Relaxed structures from a DFT study of AlCl3 adsorbed on hydroxylated rutile SnO2(110), with 4.7 terminal OH and 4.7 bridging OH per nm²

They can include metastable forms and reference structures, such as a clean host or a free molecule. Learned potentials proposed many of the starting structures, and made any amorphous part.

A slab (AlCl3H24O108Sn48), relaxed in r2SCAN+rVV10 with the first 90 atoms held:
184
Lattice="11.7086 0 0 4.0184 10.9974 0 0 0 36" pbc="T T F"
H 0.828 0.143 5.003
H 3.453 1.976 5.006
H 6.062 3.806 5
H 8.692 5.643 5.003
H 11.317 7.475 5.007
H 13.927 9.304 5.001
O 2.922 1.295 5.444
O 5.537 3.125 5.444
O 8.164 4.962 5.444
O 10.786 6.794 5.445
O 13.402 8.622 5.445
O 4.319 10.459 5.444
H 6.565 1.755 5.693
H 9.187 3.588 5.692
H 11.807 5.422 5.694
H 2.718 7.256 5.695
H 5.341 9.089 5.694
H 7.963 10.921 5.693
O 7.095 1.01 6.107
O 9.716 2.843 6.107
O 12.337 4.676 6.109
O 3.249 6.51 6.108
O 5.871 8.343 6.108
O 8.492 10.176 6.108
O 9.669 0.12 7.24
O 12.29 1.953 7.241
O 3.202 3.786 7.242
O 5.824 5.619 7.24
O 8.445 7.452 7.241
O 11.066 9.284 7.242
Sn 2.659 1.777 7.392
Sn 5.279 3.61 7.392
Sn 7.901 5.443 7.391
Sn 10.522 7.275 7.392
Sn 13.143 9.109 7.392
Sn 4.056 10.942 7.392
Sn 8.5 1.793 7.465
Sn 11.122 3.626 7.466
Sn 2.034 5.459 7.466
Sn 4.655 7.292 7.465
Sn 7.277 9.125 7.465
Sn 9.898 10.958 7.466
O 4.719 1.633 7.638
O 7.339 3.466 7.635
O 9.961 5.299 7.638
O 12.582 7.132 7.638
O 3.494 8.965 7.635
O 6.116 10.798 7.637
O 7.262 0.776 8.745
O 9.883 2.609 8.745
O 12.504 4.442 8.746
O 3.417 6.274 8.745
O 6.038 8.107 8.745
O 8.659 9.94 8.746
O 11.658 0.071 9.449
O 2.571 1.904 9.449
O 5.192 3.738 9.449
O 7.813 5.571 9.449
O 10.434 7.403 9.45
O 13.056 9.236 9.45
Sn 1.314 0.911 10.747
O 5.114 1.058 10.712
Sn 3.936 2.744 10.747
O 7.735 2.891 10.712
Sn 6.556 4.577 10.747
O 10.356 4.724 10.713
Sn 9.178 6.41 10.747
O 12.977 6.557 10.713
Sn 11.799 8.243 10.747
O 3.89 8.39 10.713
Sn 14.42 10.076 10.748
O 6.511 10.223 10.714
Sn 7.173 0.904 10.802
Sn 9.794 2.737 10.802
Sn 12.415 4.57 10.802
Sn 3.328 6.403 10.802
Sn 5.949 8.236 10.802
Sn 8.57 10.069 10.803
O 9.226 0.759 10.857
O 11.847 2.592 10.857
O 2.76 4.425 10.857
O 5.381 6.258 10.858
O 8.002 8.091 10.858
O 10.623 9.924 10.857
O 2.657 1.782 12.054
O 5.278 3.615 12.054
O 7.899 5.448 12.054
O 10.52 7.28 12.055
O 13.141 9.114 12.055
O 4.054 10.947 12.054
O 7.13 0.969 12.846
O 9.751 2.801 12.849
O 12.368 4.631 12.847
O 3.28 6.466 12.842
O 5.911 8.302 12.848
O 8.523 10.13 12.849
O 5.8 5.663 14.043
Sn 11.695 0.012 14.105
O 9.644 0.159 14.06
Sn 2.61 1.845 14.093
O 12.262 1.992 14.062
Sn 5.236 3.681 14.096
O 3.179 3.829 14.053
Sn 7.853 5.513 14.101
Sn 13.709 5.504 14.147
Sn 4.627 7.342 14.133
Sn 10.478 7.345 14.111
O 8.421 7.493 14.071
Sn 13.099 9.177 14.107
O 11.047 9.323 14.067
Sn 5.848 0.009 14.152
O 4.67 1.695 14.177
Sn 8.471 1.845 14.159
O 7.293 3.529 14.174
Sn 11.088 3.677 14.159
O 9.91 5.363 14.186
O 12.538 7.193 14.183
O 3.446 9.023 14.18
Sn 7.24 9.173 14.165
O 6.062 10.855 14.176
O 7.216 0.847 15.444
O 3.357 6.384 15.435
O 8.61 10.006 15.444
O 9.827 2.704 15.458
O 12.434 4.551 15.454
O 5.951 8.189 15.466
O 2.527 1.944 16.136
O 5.17 3.809 16.143
O 11.616 0.083 16.168
O 7.772 5.625 16.159
O 10.439 7.435 16.178
O 13.054 9.26 16.178
O 5.063 1.108 17.214
O 6.455 10.269 17.245
O 7.692 2.949 17.258
O 10.341 4.801 17.327
Sn 1.287 0.949 17.422
Sn 3.918 2.772 17.4
Sn 9.148 6.452 17.434
O 12.963 6.629 17.392
Sn 7.123 0.976 17.502
Sn 9.749 2.811 17.525
O 2.756 4.439 17.48
Sn 6.536 4.609 17.45
Sn 12.378 4.626 17.519
Sn 3.3 6.419 17.471
Sn 5.905 8.301 17.531
Sn 11.789 8.307 17.47
O 3.811 8.397 17.474
Sn 8.519 10.137 17.497
Sn 14.38 10.123 17.481
O 9.204 0.812 17.627
O 11.822 2.614 17.619
O 7.976 8.122 17.629
O 10.591 9.97 17.626
O 5.361 6.292 17.678
O 2.692 1.747 18.768
O 5.297 3.562 18.775
O 7.941 5.405 18.798
O 10.531 7.275 18.761
O 13.098 9.21 18.844
O 4.101 10.912 18.8
H 3.225 1.004 19.189
H 5.819 2.804 19.195
H 8.477 4.655 19.217
H 4.626 10.199 19.256
O 6.787 1.463 19.427
O 9.492 3.333 19.448
O 8.239 10.625 19.434
O 12.54 4.868 19.504
O 5.792 8.846 19.479
O 3.071 6.127 19.567
H 10.383 7.668 19.643
H 2.224 5.567 19.705
H 7.654 9.97 19.846
H 6.304 0.768 19.896
H 9.12 2.603 19.968
H 12.132 4.166 20.024
H 5.459 8.17 20.08
H 2.997 6.905 20.171
Al 13.009 9.546 20.593
Cl 9.465 0.537 21.141
Cl 11.029 9.013 21.233
Cl 14.526 8.333 21.555

A slab (AlCl3H24O108Sn48), relaxed in r2SCAN+rVV10 with the first 90 atoms held:
184
Lattice="11.7086 0 0 4.0184 10.9974 0 0 0 36" pbc="T T F"
H 0.828 0.143 5.003
H 3.453 1.976 5.006
H 6.062 3.806 5
H 8.692 5.643 5.003
H 11.317 7.475 5.007
H 13.927 9.304 5.001
O 2.922 1.295 5.444
O 5.537 3.125 5.444
O 8.164 4.962 5.444
O 10.786 6.794 5.445
O 13.402 8.622 5.445
O 4.319 10.459 5.444
H 6.565 1.755 5.693
H 9.187 3.588 5.692
H 11.807 5.422 5.694
H 2.718 7.256 5.695
H 5.341 9.089 5.694
H 7.963 10.921 5.693
O 7.095 1.01 6.107
O 9.716 2.843 6.107
O 12.337 4.676 6.109
O 3.249 6.51 6.108
O 5.871 8.343 6.108
O 8.492 10.176 6.108
O 9.669 0.12 7.24
O 12.29 1.953 7.241
O 3.202 3.786 7.242
O 5.824 5.619 7.24
O 8.445 7.452 7.241
O 11.066 9.284 7.242
Sn 2.659 1.777 7.392
Sn 5.279 3.61 7.392
Sn 7.901 5.443 7.391
Sn 10.522 7.275 7.392
Sn 13.143 9.109 7.392
Sn 4.056 10.942 7.392
Sn 8.5 1.793 7.465
Sn 11.122 3.626 7.466
Sn 2.034 5.459 7.466
Sn 4.655 7.292 7.465
Sn 7.277 9.125 7.465
Sn 9.898 10.958 7.466
O 4.719 1.633 7.638
O 7.339 3.466 7.635
O 9.961 5.299 7.638
O 12.582 7.132 7.638
O 3.494 8.965 7.635
O 6.116 10.798 7.637
O 7.262 0.776 8.745
O 9.883 2.609 8.745
O 12.504 4.442 8.746
O 3.417 6.274 8.745
O 6.038 8.107 8.745
O 8.659 9.94 8.746
O 11.658 0.071 9.449
O 2.571 1.904 9.449
O 5.192 3.738 9.449
O 7.813 5.571 9.449
O 10.434 7.403 9.45
O 13.056 9.236 9.45
Sn 1.314 0.911 10.747
O 5.114 1.058 10.712
Sn 3.936 2.744 10.747
O 7.735 2.891 10.712
Sn 6.556 4.577 10.747
O 10.356 4.724 10.713
Sn 9.178 6.41 10.747
O 12.977 6.557 10.713
Sn 11.799 8.243 10.747
O 3.89 8.39 10.713
Sn 14.42 10.076 10.748
O 6.511 10.223 10.714
Sn 7.173 0.904 10.802
Sn 9.794 2.737 10.802
Sn 12.415 4.57 10.802
Sn 3.328 6.403 10.802
Sn 5.949 8.236 10.802
Sn 8.57 10.069 10.803
O 9.226 0.759 10.857
O 11.847 2.592 10.857
O 2.76 4.425 10.857
O 5.381 6.258 10.858
O 8.002 8.091 10.858
O 10.623 9.924 10.857
O 2.657 1.782 12.054
O 5.278 3.615 12.054
O 7.899 5.448 12.054
O 10.52 7.28 12.055
O 13.141 9.114 12.055
O 4.054 10.947 12.054
O 7.126 0.973 12.841
O 9.754 2.807 12.849
O 12.366 4.634 12.849
O 3.282 6.472 12.847
O 5.9 8.303 12.848
O 8.519 10.132 12.844
O 9.643 0.165 14.039
O 11.04 9.329 14.046
Sn 5.846 0.009 14.136
Sn 11.696 0.016 14.1
Sn 8.473 1.845 14.137
Sn 2.612 1.854 14.109
O 12.263 1.996 14.065
Sn 5.233 3.68 14.11
O 3.184 3.829 14.055
Sn 7.849 5.513 14.105
O 5.798 5.657 14.056
Sn 10.472 7.346 14.095
O 8.415 7.493 14.057
Sn 13.096 9.181 14.098
O 4.673 1.694 14.182
O 7.29 3.525 14.187
Sn 11.085 3.677 14.168
O 9.906 5.359 14.182
Sn 13.709 5.51 14.153
O 12.531 7.197 14.181
Sn 4.623 7.342 14.159
O 3.445 9.028 14.181
Sn 7.238 9.176 14.153
O 6.064 10.865 14.19
O 7.204 0.872 15.434
O 12.456 4.509 15.445
O 3.37 6.344 15.447
O 8.598 10.044 15.441
O 9.799 2.687 15.468
O 5.985 8.194 15.454
O 10.385 7.459 16.139
O 13.014 9.321 16.148
O 11.604 0.135 16.155
O 2.565 1.966 16.171
O 5.181 3.765 16.182
O 7.767 5.593 16.168
O 10.304 4.772 17.237
O 12.927 6.609 17.209
O 3.845 8.449 17.258
O 6.484 10.29 17.276
Sn 1.287 0.955 17.418
O 5.099 1.136 17.367
Sn 9.152 6.448 17.426
Sn 11.778 8.271 17.411
Sn 7.141 0.925 17.469
Sn 3.919 2.813 17.489
Sn 9.755 2.802 17.534
O 7.66 2.9 17.462
Sn 6.516 4.624 17.48
Sn 12.364 4.64 17.503
Sn 3.276 6.474 17.506
Sn 5.902 8.308 17.52
O 10.597 9.939 17.546
Sn 8.523 10.128 17.489
Sn 14.395 10.109 17.451
O 11.831 2.625 17.626
O 2.724 4.468 17.639
O 5.358 6.314 17.627
O 7.984 8.125 17.635
O 9.197 0.792 17.692
O 2.663 1.751 18.785
O 5.247 3.712 18.847
O 7.95 5.413 18.795
O 10.556 7.243 18.773
O 13.161 9.059 18.779
O 4.094 10.908 18.787
H 11.09 6.496 19.194
H 13.686 8.296 19.195
H 4.626 10.163 19.214
H 3.155 1.081 19.309
H 8.479 4.701 19.252
O 12.095 5.157 19.434
O 2.936 6.972 19.424
O 5.674 8.86 19.441
O 9.647 3.363 19.47
O 8.45 10.57 19.472
O 6.865 0.683 19.577
H 5.991 0.212 19.724
H 11.565 4.481 19.883
H 2.456 6.277 19.898
H 5.336 8.129 19.983
H 8.034 9.868 19.99
H 9.29 2.708 20.081
H 6.881 1.468 20.185
Al 5.216 4.056 20.608
Cl 5.64 6.078 21.105
Cl 3.367 3.385 21.37
Cl 6.9 2.958 21.464

A slab (AlCl3H24O108Sn48), relaxed in r2SCAN+rVV10 with the first 90 atoms held:
184
Lattice="11.7086 0 0 4.0184 10.9974 0 0 0 36" pbc="T T F"
H 0.828 0.143 5.003
H 3.453 1.976 5.006
H 6.062 3.806 5
H 8.692 5.643 5.003
H 11.317 7.475 5.007
H 13.927 9.304 5.001
O 2.922 1.295 5.444
O 5.537 3.125 5.444
O 8.164 4.962 5.444
O 10.786 6.794 5.445
O 13.402 8.622 5.445
O 4.319 10.459 5.444
H 6.565 1.755 5.693
H 9.187 3.588 5.692
H 11.807 5.422 5.694
H 2.718 7.256 5.695
H 5.341 9.089 5.694
H 7.963 10.921 5.693
O 7.095 1.01 6.107
O 9.716 2.843 6.107
O 12.337 4.676 6.109
O 3.249 6.51 6.108
O 5.871 8.343 6.108
O 8.492 10.176 6.108
O 9.669 0.12 7.24
O 12.29 1.953 7.241
O 3.202 3.786 7.242
O 5.824 5.619 7.24
O 8.445 7.452 7.241
O 11.066 9.284 7.242
Sn 2.659 1.777 7.392
Sn 5.279 3.61 7.392
Sn 7.901 5.443 7.391
Sn 10.522 7.275 7.392
Sn 13.143 9.109 7.392
Sn 4.056 10.942 7.392
Sn 8.5 1.793 7.465
Sn 11.122 3.626 7.466
Sn 2.034 5.459 7.466
Sn 4.655 7.292 7.465
Sn 7.277 9.125 7.465
Sn 9.898 10.958 7.466
O 4.719 1.633 7.638
O 7.339 3.466 7.635
O 9.961 5.299 7.638
O 12.582 7.132 7.638
O 3.494 8.965 7.635
O 6.116 10.798 7.637
O 7.262 0.776 8.745
O 9.883 2.609 8.745
O 12.504 4.442 8.746
O 3.417 6.274 8.745
O 6.038 8.107 8.745
O 8.659 9.94 8.746
O 11.658 0.071 9.449
O 2.571 1.904 9.449
O 5.192 3.738 9.449
O 7.813 5.571 9.449
O 10.434 7.403 9.45
O 13.056 9.236 9.45
Sn 1.314 0.911 10.747
O 5.114 1.058 10.712
Sn 3.936 2.744 10.747
O 7.735 2.891 10.712
Sn 6.556 4.577 10.747
O 10.356 4.724 10.713
Sn 9.178 6.41 10.747
O 12.977 6.557 10.713
Sn 11.799 8.243 10.747
O 3.89 8.39 10.713
Sn 14.42 10.076 10.748
O 6.511 10.223 10.714
Sn 7.173 0.904 10.802
Sn 9.794 2.737 10.802
Sn 12.415 4.57 10.802
Sn 3.328 6.403 10.802
Sn 5.949 8.236 10.802
Sn 8.57 10.069 10.803
O 9.226 0.759 10.857
O 11.847 2.592 10.857
O 2.76 4.425 10.857
O 5.381 6.258 10.858
O 8.002 8.091 10.858
O 10.623 9.924 10.857
O 2.657 1.782 12.054
O 5.278 3.615 12.054
O 7.899 5.448 12.054
O 10.52 7.28 12.055
O 13.141 9.114 12.055
O 4.054 10.947 12.054
O 7.137 0.972 12.85
O 3.281 6.46 12.846
O 5.901 8.298 12.84
O 8.53 10.136 12.84
O 9.752 2.798 12.853
O 12.37 4.627 12.851
Sn 5.854 0.016 14.143
Sn 11.697 0.012 14.103
O 9.643 0.159 14.066
Sn 2.613 1.847 14.105
O 12.27 1.99 14.076
Sn 5.233 3.679 14.104
O 3.18 3.827 14.067
Sn 7.855 5.507 14.101
O 5.798 5.659 14.062
Sn 4.617 7.338 14.143
Sn 10.477 7.346 14.097
O 8.418 7.492 14.057
Sn 7.247 9.174 14.13
Sn 13.097 9.177 14.102
O 11.043 9.33 14.056
O 4.669 1.695 14.178
Sn 8.47 1.844 14.172
O 7.287 3.526 14.178
Sn 11.087 3.672 14.17
O 9.911 5.362 14.182
Sn 13.708 5.509 14.16
O 12.534 7.194 14.171
O 3.446 9.024 14.173
O 6.069 10.858 14.182
O 5.971 8.208 15.429
O 8.592 10.041 15.427
O 7.176 0.88 15.467
O 9.819 2.688 15.466
O 12.451 4.531 15.452
O 3.36 6.374 15.457
O 10.413 7.458 16.145
O 11.638 0.083 16.162
O 2.569 1.93 16.174
O 5.167 3.763 16.169
O 7.779 5.594 16.156
O 13.037 9.265 16.16
O 7.701 2.961 17.336
O 10.303 4.775 17.272
O 12.939 6.608 17.28
Sn 1.279 0.955 17.428
O 5.044 1.082 17.39
Sn 6.528 4.614 17.448
Sn 9.167 6.437 17.41
Sn 11.779 8.273 17.441
O 3.884 8.459 17.356
O 6.486 10.281 17.368
Sn 7.127 0.967 17.536
O 11.839 2.633 17.545
Sn 3.912 2.786 17.462
Sn 9.763 2.785 17.549
Sn 12.371 4.629 17.517
Sn 3.284 6.469 17.524
O 7.992 8.107 17.514
Sn 5.926 8.291 17.465
Sn 8.542 10.097 17.466
Sn 14.387 10.11 17.453
O 9.183 0.769 17.599
O 2.753 4.464 17.632
O 5.358 6.29 17.63
O 10.604 9.945 17.618
O 11.694 0.039 18.757
O 2.584 1.854 18.792
O 5.309 3.569 18.818
O 7.915 5.456 18.785
O 10.541 7.241 18.785
O 13.175 9.063 18.804
H 5.822 2.826 19.25
H 11.051 6.507 19.233
H 13.703 8.328 19.237
O 6.737 1.313 19.48
O 9.733 2.955 19.529
O 12.122 5.087 19.458
O 3.06 6.949 19.47
O 5.963 8.554 19.489
O 8.317 10.059 19.514
H 2.789 1.387 19.62
H 7.645 5.988 19.584
H 4.372 10.742 19.629
H 9.127 3.668 19.765
H 11.623 4.381 19.898
H 2.569 6.266 19.948
H 5.359 7.93 19.921
H 7.543 1.414 20.005
H 9.061 10.457 20.003
Al 7.244 9.257 20.801
Cl 7.532 7.09 21.319
Cl 5.652 10.772 21.274
Cl 8.636 9.975 22.341

A slab (H24O108Sn48), relaxed in r2SCAN+rVV10 with the first 90 atoms held:
180
Lattice="11.7086 0 0 4.0184 10.9974 0 0 0 32" pbc="T T F"
H 0.828 0.143 5.003
H 3.453 1.976 5.006
H 6.062 3.806 5
H 8.692 5.643 5.003
H 11.317 7.475 5.007
H 13.927 9.304 5.001
O 2.922 1.295 5.444
O 5.537 3.125 5.444
O 8.164 4.962 5.444
O 10.786 6.794 5.445
O 13.402 8.622 5.445
O 4.319 10.459 5.444
H 6.565 1.755 5.693
H 9.187 3.588 5.692
H 11.807 5.422 5.694
H 2.718 7.256 5.695
H 5.341 9.089 5.694
H 7.963 10.921 5.693
O 7.095 1.01 6.107
O 9.716 2.843 6.107
O 12.337 4.676 6.109
O 3.249 6.51 6.108
O 5.871 8.343 6.108
O 8.492 10.176 6.108
O 9.669 0.12 7.24
O 12.29 1.953 7.241
O 3.202 3.786 7.242
O 5.824 5.619 7.24
O 8.445 7.452 7.241
O 11.066 9.284 7.242
Sn 2.659 1.777 7.392
Sn 5.279 3.61 7.392
Sn 7.901 5.443 7.391
Sn 10.522 7.275 7.392
Sn 13.143 9.109 7.392
Sn 4.056 10.942 7.392
Sn 8.5 1.793 7.465
Sn 11.122 3.626 7.466
Sn 2.034 5.459 7.466
Sn 4.655 7.292 7.465
Sn 7.277 9.125 7.465
Sn 9.898 10.958 7.466
O 4.719 1.633 7.638
O 7.339 3.466 7.635
O 9.961 5.299 7.638
O 12.582 7.132 7.638
O 3.494 8.965 7.635
O 6.116 10.798 7.637
O 7.262 0.776 8.745
O 9.883 2.609 8.745
O 12.504 4.442 8.746
O 3.417 6.274 8.745
O 6.038 8.107 8.745
O 8.659 9.94 8.746
O 11.658 0.071 9.449
O 2.571 1.904 9.449
O 5.192 3.738 9.449
O 7.813 5.571 9.449
O 10.434 7.403 9.45
O 13.056 9.236 9.45
Sn 1.314 0.911 10.747
O 5.114 1.058 10.712
Sn 3.936 2.744 10.747
O 7.735 2.891 10.712
Sn 6.556 4.577 10.747
O 10.356 4.724 10.713
Sn 9.178 6.41 10.747
O 12.977 6.557 10.713
Sn 11.799 8.243 10.747
O 3.89 8.39 10.713
Sn 14.42 10.076 10.748
O 6.511 10.223 10.714
Sn 7.173 0.904 10.802
Sn 9.794 2.737 10.802
Sn 12.415 4.57 10.802
Sn 3.328 6.403 10.802
Sn 5.949 8.236 10.802
Sn 8.57 10.069 10.803
O 9.226 0.759 10.857
O 11.847 2.592 10.857
O 2.76 4.425 10.857
O 5.381 6.258 10.858
O 8.002 8.091 10.858
O 10.623 9.924 10.857
O 2.657 1.782 12.054
O 5.278 3.615 12.054
O 7.899 5.448 12.054
O 10.52 7.28 12.055
O 13.141 9.114 12.055
O 4.054 10.947 12.054
O 7.125 0.979 12.848
O 12.362 4.63 12.847
O 3.278 6.464 12.839
O 5.914 8.306 12.844
O 8.518 10.141 12.849
O 9.745 2.813 12.852
O 9.643 0.173 14.033
O 3.175 3.829 14.049
O 5.8 5.664 14.04
O 11.036 9.328 14.043
Sn 11.689 0.011 14.116
Sn 2.605 1.849 14.1
O 12.258 1.989 14.064
Sn 5.23 3.685 14.099
Sn 7.853 5.516 14.098
Sn 13.701 5.506 14.145
Sn 4.626 7.346 14.124
Sn 10.48 7.35 14.109
O 8.424 7.496 14.068
Sn 13.094 9.187 14.097
Sn 5.848 0.014 14.15
O 4.665 1.699 14.191
Sn 8.469 1.849 14.161
O 7.288 3.532 14.184
Sn 11.087 3.675 14.163
O 9.911 5.366 14.205
O 12.535 7.194 14.171
O 3.448 9.024 14.167
Sn 7.244 9.177 14.159
O 6.06 10.859 14.196
O 3.372 6.359 15.418
O 8.605 10.021 15.448
O 7.207 0.858 15.453
O 9.819 2.712 15.467
O 12.45 4.515 15.458
O 5.973 8.177 15.452
O 13.025 9.311 16.125
O 11.584 0.092 16.183
O 2.517 1.97 16.155
O 5.153 3.815 16.153
O 7.761 5.635 16.159
O 10.43 7.461 16.177
O 12.929 6.601 17.242
O 5.063 1.125 17.271
O 7.681 2.96 17.273
O 3.848 8.421 17.349
O 6.452 10.28 17.264
Sn 1.262 0.949 17.423
Sn 3.907 2.789 17.425
Sn 6.522 4.624 17.449
O 10.338 4.812 17.369
Sn 3.272 6.467 17.441
Sn 9.149 6.465 17.416
Sn 7.128 0.976 17.514
Sn 9.743 2.818 17.531
Sn 12.389 4.625 17.529
Sn 5.903 8.303 17.51
Sn 11.814 8.32 17.46
Sn 8.515 10.149 17.496
Sn 14.344 10.098 17.515
O 11.812 2.624 17.631
O 2.776 4.48 17.599
O 7.972 8.128 17.631
O 9.197 0.822 17.668
O 5.331 6.291 17.714
O 10.582 9.979 17.652
O 2.678 1.745 18.78
O 5.304 3.571 18.799
O 7.931 5.429 18.795
O 10.497 7.312 18.807
O 13.176 9.026 18.768
O 4.086 10.919 18.819
H 3.202 1.015 19.208
H 5.835 2.822 19.209
H 8.463 4.678 19.206
H 4.611 10.197 19.255
H 13.967 7.692 19.408
O 6.855 1.469 19.463
O 9.449 3.303 19.472
O 12.55 4.918 19.504
O 2.757 6.814 19.516
H 10.102 7.896 19.466
O 5.752 8.804 19.474
O 8.256 10.533 19.464
H 13.761 6.132 19.727
H 7.591 9.913 19.806
H 6.342 0.784 19.913
H 8.908 2.623 19.898
H 11.754 4.683 19.993
H 5.414 8.082 20.015
